Relaxed crystal structures

Fe3Sb2 (P-6m2), relaxed in r2SCAN+rVV10:
{"group": "P-6m2", "cell": {"a": 4.297, "c": 5.214}, "sites": [["Fe", "1a", 0, 0, 0], ["Fe", "2h", "1/3", "2/3", 0.2461], ["Sb", "1b", 0, 0, 0.5], ["Sb", "1e", "2/3", "1/3", 0]]}

Fe3Sb2 (R-3m), relaxed in r2SCAN+rVV10:
{"group": "R-3m", "cell": {"a": 5.43, "c": 19.721}, "sites": [["Fe", "18h", 0.492, 0.508, 0.1141], ["Sb", "6c", 0, 0, 0.1067], ["Sb", "6c", 0, 0, 0.3311]]}

Fe3Sb2 (P-3m1), relaxed in r2SCAN+rVV10:
{"group": "P-3m1", "cell": {"a": 4.114, "c": 64.158}, "sites": [["Fe", "2d", "1/3", "2/3", 0.0063], ["Fe", "2c", 0, 0, 0.0191], ["Fe", "2d", "2/3", "1/3", 0.0318], ["Fe", "2d", "1/3", "2/3", 0.0444], ["Fe", "2c", 0, 0, 0.0572], ["Fe", "2d", "2/3", "1/3", 0.0698], ["Fe", "2d", "1/3", "2/3", 0.0826], ["Fe", "2c", 0, 0, 0.0953], ["Fe", "2d", "2/3", "1/3", 0.1079], ["Fe", "2d", "1/3", "2/3", 0.1205], ["Fe", "2c", 0, 0, 0.1334], ["Fe", "2d", "2/3", "1/3", 0.146], ["Fe", "2d", "1/3", "2/3", 0.1581], ["Fe", "2c", 0, 0, 0.1717], ["Fe", "2d", "2/3", "1/3", 0.1836], ["Sb", "2d", "1/3", "2/3", 0.1998], ["Sb", "2d", "2/3", "1/3", 0.2289], ["Sb", "2c", 0, 0, 0.2646], ["Sb", "2d", "1/3", "2/3", 0.2908], ["Sb", "2d", "2/3", "1/3", 0.3277], ["Sb", "2c", 0, 0, 0.3532], ["Sb", "2d", "1/3", "2/3", 0.3916], ["Sb", "2d", "2/3", "1/3", 0.4168], ["Sb", "2c", 0, 0, 0.4554], ["Sb", "2d", "1/3", "2/3", 0.4806]]}

Fe3Sb2 (C2/m), relaxed in r2SCAN+rVV10:
{"group": "C2/m", "cell": {"a": 8.485, "b": 4.094, "c": 44.608, "beta": 93.72}, "sites": [["Fe", "4i", 0.8638, 0, 0.0075], ["Fe", "4i", 0.5916, 0, 0.0226], ["Fe", "4i", 0.3194, 0, 0.0376], ["Fe", "4i", 0.0473, 0, 0.0526], ["Fe", "4i", 0.775, 0, 0.0676], ["Fe", "4i", 0.503, 0, 0.0827], ["Fe", "4i", 0.2295, 0, 0.0978], ["Fe", "4i", 0.9569, 0, 0.1126], ["Fe", "4i", 0.6879, 0, 0.1284], ["Fe", "4i", 0.4115, 0, 0.1424], ["Fe", "4i", 0.1466, 0, 0.1576], ["Fe", "4i", 0.8776, 0, 0.1747], ["Sb", "4i", 0.5874, 0, 0.1927], ["Sb", "4i", 0.9094, 0, 0.2389], ["Sb", "4i", 0.2566, 0, 0.2724], ["Sb", "4i", 0.5345, 0, 0.3184], ["Sb", "4i", 0.904, 0, 0.3542], ["Sb", "4i", 0.1725, 0, 0.4], ["Sb", "4i", 0.5454, 0, 0.4362], ["Sb", "4i", 0.8132, 0, 0.4818]]}

Fe3Sb2 (C2/m), relaxed in r2SCAN+rVV10:
{"group": "C2/m", "cell": {"a": 8.481, "b": 4.098, "c": 55.81, "beta": 87.94}, "sites": [["Fe", "4i", 0.8599, 0, 0.006], ["Fe", "4i", 0.5796, 0, 0.018], ["Fe", "4i", 0.2992, 0, 0.0301], ["Fe", "4i", 0.0188, 0, 0.0421], ["Fe", "4i", 0.7384, 0, 0.0541], ["Fe", "4i", 0.4584, 0, 0.0661], ["Fe", "4i", 0.1781, 0, 0.0781], ["Fe", "4i", 0.8979, 0, 0.0901], ["Fe", "4i", 0.6179, 0, 0.1022], ["Fe", "4i", 0.3366, 0, 0.1142], ["Fe", "4i", 0.0561, 0, 0.126], ["Fe", "4i", 0.7787, 0, 0.1386], ["Fe", "4i", 0.495, 0, 0.1497], ["Fe", "4i", 0.2219, 0, 0.1619], ["Fe", "4i", 0.944, 0, 0.1755], ["Sb", "4i", 0.6442, 0, 0.1899], ["Sb", "4i", 0.9417, 0, 0.2268], ["Sb", "4i", 0.2714, 0, 0.2535], ["Sb", "4i", 0.526, 0, 0.29], ["Sb", "4i", 0.8774, 0, 0.3187], ["Sb", "4i", 0.1228, 0, 0.3551], ["Sb", "4i", 0.4772, 0, 0.3841], ["Sb", "4i", 0.7221, 0, 0.4202], ["Sb", "4i", 0.0773, 0, 0.4494], ["Sb", "4i", 0.3223, 0, 0.4854]]}

Fe3Sb2 (C2/m), relaxed in r2SCAN+rVV10:
{"group": "C2/m", "cell": {"a": 8.762, "b": 3.591, "c": 5.56, "beta": 97.11}, "sites": [["Fe", "2a", 0, 0, 0], ["Fe", "4i", 0.3234, 0, 0.1678], ["Sb", "4i", 0.3725, 0, 0.684]]}

Fe3Sb2 (C2/m), relaxed in r2SCAN+rVV10:
{"group": "C2/m", "cell": {"a": 77.388, "b": 4.123, "c": 4.775, "beta": 89.69}, "sites": [["Fe", "4i", 0.246, 0, 0.8636], ["Fe", "4i", 0.7382, 0, 0.5907], ["Fe", "4i", 0.2304, 0, 0.3198], ["Fe", "4i", 0.723, 0, 0.0489], ["Fe", "4i", 0.2149, 0, 0.7774], ["Fe", "4i", 0.7071, 0, 0.5025], ["Fe", "4i", 0.1992, 0, 0.2356], ["Fe", "4i", 0.6922, 0, 0.9641], ["Fe", "4i", 0.1837, 0, 0.6919], ["Fe", "4i", 0.6754, 0, 0.417], ["Fe", "4i", 0.1676, 0, 0.1491], ["Fe", "4i", 0.6627, 0, 0.8891], ["Sb", "4i", 0.1489, 0, 0.6405], ["Sb", "4i", 0.6374, 0, 0.209], ["Sb", "4i", 0.5994, 0, -0.0922], ["Sb", "4i", 0.0993, 0, 0.4939], ["Sb", "4i", 0.0614, 0, 0.4246], ["Sb", "4i", 0.5606, 0, 0.0065], ["Sb", "4i", 0.5199, 0, 0.948], ["Sb", "4i", 0.0193, 0, 0.5343]]}

Fe3Sb2 (P63/mmc), relaxed in r2SCAN+rVV10:
{"group": "P6_3/mmc", "cell": {"a": 5.423, "c": 13.153}, "sites": [["Fe", "12k", 0.8402, 0.6804, 0.0788], ["Sb", "4f", "1/3", "2/3", 0.0906], ["Sb", "2b", 0, 0, 0.25], ["Sb", "2d", "2/3", "1/3", 0.25]]}

Fe3Sb2 (P21/m), relaxed in r2SCAN+rVV10:
{"group": "P2_1/m", "cell": {"a": 5.382, "b": 4.184, "c": 30.092, "beta": 90.71}, "sites": [["Fe", "2e", 0.0119, 0.25, 0.4468], ["Fe", "2e", 0.1932, 0.25, 0.5208], ["Fe", "2e", 0.2534, 0.25, 0.7462], ["Fe", "2e", 0.3573, 0.25, 0.212], ["Fe", "2e", 0.4366, 0.25, 0.82], ["Fe", "2e", 0.5413, 0.25, 0.286], ["Fe", "2e", 0.6695, 0.25, 0.9013], ["Fe", "2e", 0.7088, 0.25, 0.7436], ["Fe", "2e", 0.7397, 0.25, 0.5241], ["Fe", "2e", 0.7763, 0.25, 0.3663], ["Fe", "2e", 0.8139, 0.25, 0.209], ["Fe", "2e", 0.8937, 0.25, 0.985], ["Sb", "2e", 0.0364, 0.25, 0.2909], ["Sb", "2e", 0.0627, 0.25, 0.0737], ["Sb", "2e", 0.3853, 0.25, 0.9696], ["Sb", "2e", 0.4936, 0.25, 0.6592], ["Sb", "2e", 0.5171, 0.25, 0.4419], ["Sb", "2e", 0.6015, 0.25, 0.125], ["Sb", "2e", 0.9312, 0.25, 0.8263], ["Sb", "2e", 0.9532, 0.25, 0.6081]]}
